Relaxed structures from a DFT study of Os on C's site in C (Fd-3m)

They can include metastable forms and reference structures, such as a clean host or a free molecule. Learned potentials proposed many of the starting structures, and made any amorphous part.

A periodic cell (C255Os, charge +1, net moment 1 μB), relaxed in DD-r2SCAN (17.3% exact exchange):
256
Lattice="-7.0913 7.0913 7.0913 7.0913 -7.0913 7.0913 7.0913 7.0913 -7.0913" pbc="T T T"
C 6.201 6.204 -6.2
C 7.084 5.322 -5.318
C 5.316 7.091 -5.315
C 6.201 4.433 -4.432
C 9.707 4.47 -4.438
C 4.432 6.206 -4.43
C 7.965 6.216 -4.432
C 4.433 9.748 -4.43
C 10.578 3.597 -3.559
C 3.55 3.547 -3.544
C 7.084 3.547 -3.546
C 5.317 5.319 -3.545
C 8.842 5.338 -3.548
C 3.55 7.096 -3.544
C 2.669 2.662 -2.655
C 9.725 2.659 -2.658
C 4.434 4.433 -2.659
C 7.969 4.435 -2.661
C 2.67 6.216 -2.658
C 6.203 6.206 -2.661
C 4.433 7.98 -2.66
C 3.55 1.774 -1.771
C 7.084 1.772 -1.771
C 5.318 3.542 -1.776
C 8.853 3.547 -1.771
C 1.794 3.555 -1.763
C 3.551 5.322 -1.772
C 7.088 5.317 -1.777
C 1.775 7.096 -1.773
C 5.318 7.091 -1.775
C 3.544 8.865 -1.776
C 10.578 1.758 -1.721
C 2.666 0.889 -0.883
C 6.201 0.886 -0.885
C 4.434 2.659 -0.885
C 7.969 2.657 -0.883
C 11.52 2.655 -0.871
C 2.67 4.438 -0.88
C 6.204 4.424 -0.894
C 9.75 4.43 -0.888
C 0.89 6.214 -0.881
C 4.434 6.204 -0.89
C 2.655 7.981 -0.891
C 4.428 9.753 -0.893
C 2.653 11.528 -0.895
C 9.707 0.879 -0.848
C 0.928 2.666 -0.848
C 0.001 0 0.006
C 3.546 0.004 -0.001
C 7.084 0 0.005
C 10.626 -0.007 0.017
C 1.793 1.775 0.02
C 5.317 1.773 0.002
C 8.842 1.77 0.02
C 3.551 3.545 0.005
C 7.088 3.541 -0.001
C 10.634 3.545 0.006
C 0.009 3.553 0.017
C 1.775 5.322 0.004
C 5.32 5.303 -0.015
C -0.003 7.095 0.002
C 3.543 7.091 -0.005
C 1.751 8.867 -0.019
C 3.534 10.644 -0.016
C 2.616 9.757 0.849
C 2.653 -0.877 0.882
C 6.201 -0.882 0.886
C 9.744 -0.891 0.896
C 0.888 0.89 0.892
C 4.432 0.888 0.888
C 7.965 0.886 0.898
C 11.519 0.884 0.894
C -0.884 2.662 0.894
C 2.67 2.66 0.898
C 6.203 2.657 0.888
C 9.746 2.656 0.892
C 0.89 4.437 0.896
C 4.434 4.428 0.886
C 7.982 4.423 0.882
C -0.888 6.213 0.895
C 2.659 6.207 0.889
C 6.211 6.172 0.854
C 0.877 7.98 0.883
C 4.429 7.981 0.872
C 0.874 11.529 0.881
C 5.327 7.048 1.73
C 3.486 8.878 1.722
C 3.534 -1.756 1.766
C 7.092 -1.768 1.773
C 10.638 -1.775 1.777
C 1.769 0.005 1.774
C 5.316 0.003 1.774
C 8.86 0.001 1.778
C 0 1.774 1.777
C 3.55 1.774 1.779
C 7.085 1.772 1.779
C 10.635 1.772 1.777
C -1.773 3.545 1.776
C 1.775 3.545 1.778
C 5.318 3.543 1.774
C 8.866 3.541 1.774
C -0.003 5.32 1.777
C 3.543 5.313 1.773
C 7.1 5.302 1.766
C -1.773 7.094 1.776
C 1.762 7.09 1.772
C -0.007 8.865 1.772
C -1.775 10.634 1.776
C 1.75 10.646 1.764
C 4.255 9.912 2.498
C 9.757 -2.656 2.662
C 6.205 -2.644 2.663
C 4.428 -0.88 2.657
C 7.98 -0.881 2.663
C -0.89 0.889 2.661
C 2.658 0.889 2.66
C 6.202 0.888 2.662
C 9.75 0.887 2.662
C 0.885 2.658 2.662
C 4.433 2.658 2.662
C 7.976 2.657 2.66
C -0.888 4.431 2.662
C 2.655 4.427 2.663
C 6.207 4.425 2.657
C -2.657 6.204 2.66
C 0.877 6.201 2.662
C 4.429 6.189 2.663
C -0.89 7.979 2.661
C 2.634 7.977 2.659
C -2.658 9.749 2.661
C 0.874 9.754 2.656
C 5.317 -1.764 3.546
C 8.884 -1.754 3.549
C -0.006 0.005 3.545
C 3.544 0.003 3.545
C 7.091 0.003 3.547
C -1.774 1.773 3.546
C 1.772 1.773 3.546
C 5.317 1.773 3.546
C 8.863 1.773 3.546
C -3.542 3.54 3.545
C -0.006 3.54 3.547
C 3.544 3.542 3.547
C 7.091 3.542 3.545
C -1.774 5.317 3.546
C 1.751 5.299 3.549
C 5.317 5.309 3.546
C -3.541 7.09 3.545
C -0.007 7.09 3.547
C -1.774 8.864 3.546
C 1.755 8.864 3.546
C 7.148 -3.495 3.56
C 3.486 7.04 3.56
C 4.429 -2.644 4.429
C 8.019 -2.621 4.439
C 2.655 -0.881 4.429
C 6.207 -0.88 4.435
C 0.885 0.887 4.43
C 4.433 0.888 4.43
C 7.976 0.889 4.432
C -0.89 2.657 4.431
C 2.658 2.657 4.432
C 6.202 2.658 4.43
C 9.75 2.658 4.43
C -2.659 4.431 4.431
C 0.874 4.421 4.433
C 4.428 4.425 4.435
C 7.98 4.427 4.429
C -4.425 6.201 4.43
C -0.891 6.204 4.432
C 2.616 6.166 4.439
C 6.205 6.189 4.429
C -2.658 7.979 4.431
C 0.874 7.974 4.436
C -0.89 9.749 4.431
C 6.38 -4.27 4.594
C 4.255 7.816 4.594
C 3.543 -1.768 5.319
C 7.1 -1.756 5.326
C 1.775 0.001 5.314
C 5.318 0.003 5.319
C 0 1.772 5.316
C 3.55 1.772 5.314
C 7.085 1.774 5.314
C -1.775 3.545 5.316
C 1.769 3.541 5.318
C 5.316 3.543 5.319
C 8.86 3.545 5.314
C -3.545 5.32 5.315
C -0.007 5.314 5.319
C 3.534 5.302 5.326
C 7.092 5.313 5.319
C -5.31 7.09 5.321
C -1.775 7.094 5.316
C 1.75 7.082 5.328
C 7.148 -5.304 5.37
C 5.327 -3.503 5.362
C 5.308 7.048 5.362
C 6.205 -6.201 6.221
C 6.211 -2.626 6.238
C 0.89 -0.891 6.196
C 4.434 -0.882 6.206
C -0.884 0.884 6.199
C 2.67 0.886 6.194
C 6.203 0.888 6.204
C 0.888 2.656 6.2
C 4.432 2.657 6.204
C 7.965 2.66 6.194
C -0.891 4.433 6.201
C 2.653 4.423 6.21
C 6.201 4.428 6.206
C -2.66 6.213 6.197
C 0.874 6.199 6.211
C 4.423 6.172 6.238
C 5.317 -5.319 7.101
C 1.775 -1.777 7.088
C 5.32 -1.758 7.107
C 0.009 -0.007 7.075
C 3.551 0 7.088
C -1.774 1.773 7.083
C 1.793 1.77 7.072
C 5.317 1.773 7.091
C 0.001 3.545 7.087
C 3.546 3.541 7.093
C 7.084 3.546 7.088
C -5.323 5.322 7.088
C -1.776 5.334 7.077
C 1.768 5.315 7.095
C 5.315 5.303 7.107
C 0.928 0.879 7.94
C -2.668 4.465 7.945
C 4.434 -2.659 7.982
C 2.67 -0.893 7.972
C 4.434 0.886 7.977
C -0.886 2.655 7.963
C 2.666 2.657 7.975
C 6.201 2.659 7.977
C 0.885 4.43 7.98
C 4.431 4.424 7.986
C 0.057 1.758 8.813
C -1.783 3.588 8.822
C 3.551 -1.777 8.865
C 1.794 -0.01 8.855
C 3.55 1.772 8.863
C 1.781 3.547 8.863
C -0.711 0.724 9.589
C 0.928 -0.925 9.744
C 2.669 0.883 9.748
C 2.67 -2.67 9.75
C 0.91 2.659 9.751
C 1.793 -1.792 10.635
C 0.057 -0.051 10.623
Os -1.774 1.773 10.637
C 1.788 1.773 10.637
C 0.91 0.886 11.524
C 0.885 -0.884 13.294

A periodic cell (C255Os), relaxed in DD-r2SCAN (17.3% exact exchange):
256
Lattice="-7.0913 7.0913 7.0913 7.0913 -7.0913 7.0913 7.0913 7.0913 -7.0913" pbc="T T T"
C 6.201 6.202 -6.199
C 7.085 5.322 -5.317
C 5.316 7.091 -5.315
C 6.202 4.432 -4.431
C 4.432 6.205 -4.429
C 3.548 3.546 -3.544
C 7.087 3.546 -3.546
C 5.317 5.318 -3.545
C 3.549 7.096 -3.544
C 2.665 2.662 -2.656
C 4.433 4.432 -2.659
C 7.971 4.434 -2.662
C 2.669 6.216 -2.659
C 6.203 6.205 -2.661
C 4.433 7.98 -2.66
C 3.548 1.774 -1.772
C 7.087 1.772 -1.772
C 5.319 3.541 -1.777
C 8.858 3.545 -1.773
C 1.79 3.555 -1.763
C 3.55 5.322 -1.773
C 7.09 5.315 -1.778
C 1.775 7.097 -1.773
C 5.318 7.091 -1.776
C 3.544 8.865 -1.776
C 10.585 1.753 -1.722
C 2.663 0.889 -0.884
C 6.202 0.887 -0.886
C 4.433 2.658 -0.886
C 7.971 2.656 -0.884
C 2.668 4.437 -0.881
C 6.204 4.421 -0.897
C 0.89 6.215 -0.881
C 4.434 6.202 -0.891
C 2.656 7.981 -0.891
C 9.711 0.882 -0.847
C 0.924 2.664 -0.847
C -0.002 0 0.005
C 3.545 0.005 -0.003
C 7.085 0 0.004
C 10.626 -0.01 0.018
C 1.791 1.777 0.02
C 5.317 1.773 0
C 8.843 1.769 0.02
C 3.55 3.545 0.004
C 7.09 3.54 -0.003
C 0.008 3.555 0.018
C 1.776 5.323 0.005
C 5.321 5.299 -0.019
C -0.002 7.097 0.004
C 3.545 7.092 -0.004
C 1.752 8.868 -0.019
C 6.209 6.166 0.848
C 2.619 9.755 0.848
C 2.653 -0.876 0.882
C 6.201 -0.881 0.885
C 9.744 -0.892 0.897
C 0.888 0.889 0.892
C 4.432 0.889 0.887
C 7.966 0.886 0.898
C 11.519 0.884 0.894
C -0.885 2.662 0.894
C 2.669 2.659 0.898
C 6.203 2.657 0.887
C 9.747 2.656 0.892
C 0.89 4.437 0.897
C 4.434 4.427 0.885
C 7.982 4.422 0.882
C -0.888 6.216 0.898
C 2.661 6.207 0.889
C 0.88 7.981 0.885
C 4.432 7.979 0.873
C 0.875 11.528 0.882
C 5.337 7.04 1.723
C 3.494 8.883 1.723
C 3.535 -1.755 1.764
C 7.09 -1.768 1.774
C 10.636 -1.776 1.779
C 1.768 0.005 1.774
C 5.316 0.003 1.773
C 8.86 0 1.779
C -0.001 1.774 1.776
C 3.55 1.774 1.778
C 7.085 1.771 1.778
C 10.635 1.772 1.776
C -1.773 3.546 1.776
C 1.775 3.545 1.779
C 5.318 3.542 1.773
C 8.866 3.54 1.774
C -0.002 5.322 1.779
C 3.545 5.314 1.774
C 7.1 5.3 1.764
C -1.773 7.096 1.778
C 1.767 7.092 1.774
C -0.004 8.865 1.773
C -1.775 10.632 1.778
C 1.754 10.646 1.764
C 9.754 -2.657 2.663
C 2.619 -2.621 2.655
C 6.202 -2.645 2.661
C 0.874 -0.876 2.66
C 4.428 -0.88 2.657
C 7.979 -0.881 2.663
C -0.89 0.888 2.661
C 2.658 0.888 2.66
C 6.202 0.888 2.662
C 9.75 0.887 2.662
C -2.658 2.657 2.661
C 0.885 2.658 2.662
C 4.433 2.658 2.662
C 7.976 2.657 2.66
C -0.888 4.432 2.662
C 2.656 4.427 2.663
C 6.206 4.425 2.657
C -2.658 6.205 2.66
C 0.88 6.202 2.663
C 4.432 6.191 2.661
C -0.889 7.98 2.662
C 2.644 7.979 2.661
C -2.659 9.748 2.662
C 0.878 9.753 2.657
C 3.494 -3.495 3.527
C 1.752 -1.753 3.542
C 5.317 -1.765 3.546
C -0.006 0.005 3.545
C 3.544 0.003 3.545
C 7.09 0.003 3.547
C -1.774 1.773 3.546
C 1.772 1.773 3.546
C 5.317 1.773 3.546
C 8.863 1.773 3.546
C -3.542 3.541 3.545
C -0.006 3.541 3.547
C 3.544 3.542 3.547
C 7.09 3.542 3.545
C -1.774 5.318 3.546
C 5.317 5.31 3.546
C -3.544 7.091 3.545
C -0.004 7.091 3.547
C -1.774 8.864 3.546
C 1.763 8.864 3.546
C 7.141 -3.495 3.566
C 8.883 -1.753 3.55
C 1.752 5.299 3.55
C 3.494 7.04 3.566
C 4.432 -2.645 4.431
C 8.015 -2.621 4.437
C 2.656 -0.881 4.429
C 6.206 -0.88 4.435
C 0.885 0.887 4.43
C 4.433 0.888 4.43
C 7.976 0.888 4.432
C -0.89 2.657 4.431
C 2.658 2.657 4.432
C 6.202 2.658 4.43
C 9.75 2.658 4.43
C -2.66 4.432 4.43
C 0.874 4.421 4.433
C 4.428 4.425 4.435
C 7.979 4.427 4.429
C -4.428 6.202 4.429
C -0.89 6.205 4.432
C 2.619 6.166 4.437
C 6.202 6.191 4.431
C -2.659 7.98 4.43
C 0.878 7.975 4.435
C -0.889 9.748 4.43
C 2.644 9.749 4.431
C 6.366 -4.27 4.595
C 4.268 7.815 4.595
C 3.545 -1.768 5.318
C 7.1 -1.755 5.328
C 1.775 0 5.313
C 5.318 0.003 5.319
C -0.001 1.772 5.316
C 3.55 1.771 5.314
C 7.085 1.774 5.314
C -1.775 3.546 5.316
C 1.768 3.54 5.318
C 5.316 3.542 5.319
C 8.86 3.545 5.313
C -3.546 5.322 5.313
C -0.007 5.315 5.318
C 3.535 5.3 5.328
C 7.09 5.314 5.318
C -5.315 7.092 5.318
C -1.775 7.096 5.314
C 1.754 7.082 5.328
C 7.141 -5.299 5.37
C 5.337 -3.495 5.37
C 5.298 7.04 5.37
C 6.202 -6.203 6.219
C 4.432 -4.434 6.219
C 2.661 -2.662 6.203
C 6.209 -2.621 6.244
C 0.891 -0.892 6.195
C 4.434 -0.881 6.208
C -0.885 0.884 6.199
C 2.669 0.886 6.194
C 6.203 0.888 6.205
C -2.663 2.662 6.199
C 0.888 2.656 6.2
C 4.432 2.657 6.205
C 7.966 2.659 6.194
C -4.438 4.437 6.195
C -0.891 4.434 6.2
C 2.653 4.422 6.211
C 6.201 4.427 6.208
C -2.66 6.216 6.194
C 0.875 6.2 6.211
C 4.426 6.166 6.244
C 5.317 -5.319 7.1
C 3.545 -3.546 7.096
C 1.776 -1.777 7.087
C 5.321 -1.753 7.111
C 0.008 -0.01 7.074
C 3.55 0 7.088
C -1.774 1.773 7.083
C 1.791 1.769 7.072
C 5.317 1.773 7.092
C -0.002 3.545 7.087
C 3.545 3.54 7.095
C 7.085 3.545 7.088
C -3.556 3.555 7.074
C -5.324 5.323 7.087
C -1.778 5.338 7.072
C 1.767 5.314 7.096
C 5.313 5.299 7.111
C 0.924 0.882 7.939
C -2.665 4.471 7.939
C 4.434 -2.657 7.983
C 2.668 -0.892 7.973
C 4.433 0.887 7.978
C -0.889 2.658 7.964
C 2.663 2.656 7.976
C 6.202 2.658 7.978
C 0.883 4.429 7.981
C 4.431 4.421 7.989
C 0.05 1.753 8.814
C -1.793 3.596 8.814
C 3.55 -1.776 8.865
C 1.79 -0.01 8.855
C 3.548 1.772 8.864
C 1.776 3.545 8.865
C -0.725 0.724 9.588
C -2.823 2.822 9.589
C 0.924 -0.925 9.746
C 2.665 0.884 9.748
C 2.669 -2.67 9.751
C 0.899 2.658 9.753
C 1.791 -1.793 10.633
C 0.05 -0.051 10.618
Os -1.774 1.773 10.637
C 1.78 1.773 10.637
C 0.899 0.888 11.522
C 0.883 -0.884 13.294

A periodic cell (C255Os, charge -1, net moment 1 μB), relaxed in DD-r2SCAN (17.3% exact exchange):
256
Lattice="-7.0913 7.0913 7.0913 7.0913 -7.0913 7.0913 7.0913 7.0913 -7.0913" pbc="T T T"
C 6.2 6.203 -6.199
C 7.083 5.323 -5.318
C 5.316 7.091 -5.315
C 6.201 4.432 -4.43
C 4.431 6.205 -4.429
C 3.547 3.545 -3.543
C 7.087 3.546 -3.546
C 5.317 5.318 -3.545
C 3.549 7.096 -3.544
C 2.664 2.661 -2.656
C 9.739 2.659 -2.66
C 4.433 4.431 -2.659
C 7.97 4.436 -2.661
C 2.668 6.214 -2.659
C 6.202 6.206 -2.66
C 4.433 7.979 -2.66
C 3.547 1.774 -1.772
C 7.088 1.772 -1.772
C 5.319 3.541 -1.777
C 8.859 3.544 -1.772
C 1.788 3.553 -1.762
C 3.55 5.321 -1.773
C 7.089 5.315 -1.776
C 1.775 7.095 -1.774
C 5.318 7.091 -1.774
C 3.544 8.865 -1.776
C 10.596 1.747 -1.724
C 2.663 0.89 -0.884
C 6.203 0.888 -0.887
C 9.716 0.882 -0.85
C 4.433 2.659 -0.886
C 7.972 2.657 -0.883
C 2.667 4.436 -0.881
C 6.203 4.422 -0.895
C 0.89 6.213 -0.881
C 4.433 6.202 -0.891
C 2.654 7.98 -0.892
C 0.924 2.66 -0.847
C -0.003 0.001 0.005
C 3.545 0.008 -0.004
C 7.086 0.001 0.004
C 10.629 -0.01 0.017
C 1.792 1.778 0.021
C 5.318 1.773 0.001
C 8.846 1.768 0.019
C 3.55 3.545 0.005
C 7.09 3.54 -0.002
C 0.009 3.553 0.017
C 1.776 5.322 0.005
C 5.322 5.3 -0.017
C -0.002 7.095 0.004
C 3.546 7.091 -0.004
C 1.743 8.868 -0.028
C 2.607 9.752 0.836
C 2.652 -0.874 0.881
C 6.201 -0.88 0.883
C 9.746 -0.891 0.896
C 0.887 0.89 0.892
C 4.432 0.889 0.887
C 7.967 0.887 0.897
C 11.521 0.883 0.893
C -0.885 2.661 0.893
C 2.67 2.659 0.899
C 6.203 2.657 0.888
C 9.748 2.656 0.892
C 0.89 4.436 0.896
C 4.434 4.427 0.885
C 7.982 4.423 0.883
C -0.888 6.214 0.897
C 2.661 6.206 0.89
C 6.208 6.169 0.853
C 0.879 7.98 0.883
C 4.431 7.979 0.877
C 0.873 11.529 0.881
C 5.343 7.043 1.733
C 3.481 8.882 1.71
C 3.534 -1.751 1.762
C 7.09 -1.769 1.775
C 10.636 -1.777 1.779
C 1.767 0.008 1.774
C 5.317 0.003 1.773
C 8.861 0 1.779
C -0.001 1.774 1.776
C 3.55 1.775 1.779
C 7.086 1.771 1.778
C 10.636 1.771 1.776
C -1.772 3.545 1.776
C 1.776 3.545 1.779
C 5.319 3.543 1.774
C 8.867 3.54 1.774
C -0.001 5.321 1.779
C 3.547 5.314 1.776
C 7.1 5.302 1.766
C -1.773 7.096 1.778
C 1.767 7.091 1.775
C -0.004 8.865 1.773
C -1.776 10.631 1.779
C 1.749 10.648 1.762
C 9.754 -2.658 2.663
C 2.607 -2.609 2.658
C 6.203 -2.649 2.66
C 0.869 -0.87 2.661
C 4.428 -0.879 2.657
C 7.98 -0.882 2.662
C -0.891 0.89 2.661
C 2.658 0.889 2.661
C 6.202 0.887 2.661
C 9.75 0.887 2.662
C -2.658 2.657 2.661
C 0.885 2.659 2.662
C 4.433 2.658 2.662
C 7.977 2.657 2.66
C -0.888 4.431 2.662
C 2.657 4.427 2.663
C 6.207 4.426 2.658
C -2.658 6.205 2.66
C 0.881 6.202 2.662
C 4.434 6.192 2.663
C -0.889 7.979 2.661
C 2.648 7.979 2.66
C -2.659 9.748 2.662
C 0.878 9.753 2.657
C 3.481 -3.482 3.528
C 5.317 -1.768 3.546
C 1.743 -1.744 3.542
C -0.009 0.008 3.545
C 3.544 0.003 3.545
C 7.09 0.002 3.547
C -1.774 1.773 3.546
C 1.772 1.773 3.547
C 5.317 1.773 3.546
C 8.863 1.772 3.546
C -3.541 3.54 3.544
C -0.006 3.541 3.548
C 3.545 3.543 3.548
C 7.09 3.543 3.544
C -1.773 5.318 3.546
C 5.319 5.312 3.548
C -3.544 7.091 3.544
C -0.003 7.091 3.547
C -1.774 8.865 3.546
C 1.767 8.865 3.546
C 7.139 -3.506 3.572
C 8.881 -1.756 3.551
C 1.754 5.3 3.551
C 3.504 7.043 3.572
C 4.431 -2.649 4.432
C 8.012 -2.626 4.437
C 2.654 -0.88 4.43
C 6.206 -0.883 4.435
C 0.884 0.888 4.431
C 4.433 0.887 4.431
C 7.975 0.887 4.431
C -0.889 2.657 4.431
C 2.659 2.657 4.432
C 6.2 2.657 4.429
C 9.75 2.658 4.43
C -2.659 4.432 4.43
C 0.876 4.422 4.432
C 4.429 4.426 4.435
C 7.979 4.427 4.429
C -4.428 6.203 4.429
C -0.889 6.206 4.431
C 2.624 6.169 4.437
C 6.204 6.194 4.433
C -2.659 7.981 4.429
C 0.882 7.976 4.435
C -0.889 9.749 4.431
C 6.357 -4.306 4.586
C 4.305 7.824 4.586
C 3.546 -1.769 5.319
C 7.099 -1.758 5.328
C 1.775 0.001 5.315
C 5.318 0.002 5.319
C -0.001 1.772 5.317
C 3.549 1.771 5.315
C 7.082 1.774 5.311
C -1.775 3.546 5.316
C 1.769 3.54 5.319
C 5.316 3.543 5.319
C 8.858 3.545 5.311
C -3.546 5.323 5.311
C -0.005 5.315 5.318
C 3.537 5.302 5.329
C 7.089 5.314 5.318
C -5.315 7.093 5.318
C -1.775 7.099 5.311
C 1.757 7.082 5.328
C 7.135 -5.302 5.364
C 5.343 -3.506 5.368
C 5.3 7.046 5.364
C 6.204 -6.205 6.216
C 4.434 -4.436 6.218
C 2.661 -2.662 6.204
C 6.208 -2.626 6.241
C 0.89 -0.891 6.197
C 4.433 -0.882 6.209
C -0.886 0.884 6.202
C 2.668 0.887 6.196
C 6.202 0.887 6.204
C -2.663 2.662 6.198
C 0.888 2.657 6.201
C 4.431 2.657 6.205
C 7.961 2.658 6.189
C -4.439 4.438 6.193
C -0.89 4.436 6.199
C 2.654 4.423 6.21
C 6.2 4.427 6.208
C -2.659 6.221 6.189
C 0.877 6.2 6.21
C 4.43 6.166 6.244
C 5.319 -5.32 7.099
C 3.547 -3.548 7.096
C 1.776 -1.777 7.089
C 5.322 -1.756 7.11
C 0.008 -0.009 7.077
C 3.55 0 7.089
C -1.774 1.773 7.087
C 1.79 1.768 7.074
C 5.317 1.772 7.092
C -0.001 3.544 7.088
C 3.545 3.54 7.096
C 7.083 3.545 7.087
C -3.558 3.556 7.07
C -5.324 5.323 7.087
C -1.778 5.347 7.063
C 1.768 5.314 7.096
C 5.312 5.298 7.112
C 0.921 0.882 7.944
C -2.662 4.483 7.928
C 4.434 -2.658 7.983
C 2.667 -0.891 7.974
C 4.433 0.887 7.979
C -0.889 2.659 7.968
C 2.663 2.656 7.977
C 6.201 2.658 7.978
C 0.884 4.429 7.981
C 4.431 4.42 7.99
C 0.047 1.747 8.824
C -1.792 3.609 8.801
C 3.55 -1.777 8.865
C 1.788 -0.01 8.858
C 3.547 1.771 8.865
C 1.776 3.543 8.867
C -2.904 2.903 9.508
C -0.734 0.733 9.625
C 2.664 0.883 9.749
C 2.67 -2.671 9.752
C 0.924 -0.925 9.751
C 0.898 2.656 9.755
C 1.792 -1.793 10.632
C 0.044 -0.045 10.62
C 1.778 1.771 10.639
Os -1.853 1.852 10.558
C 0.896 0.886 11.524
C 0.883 -0.884 13.294
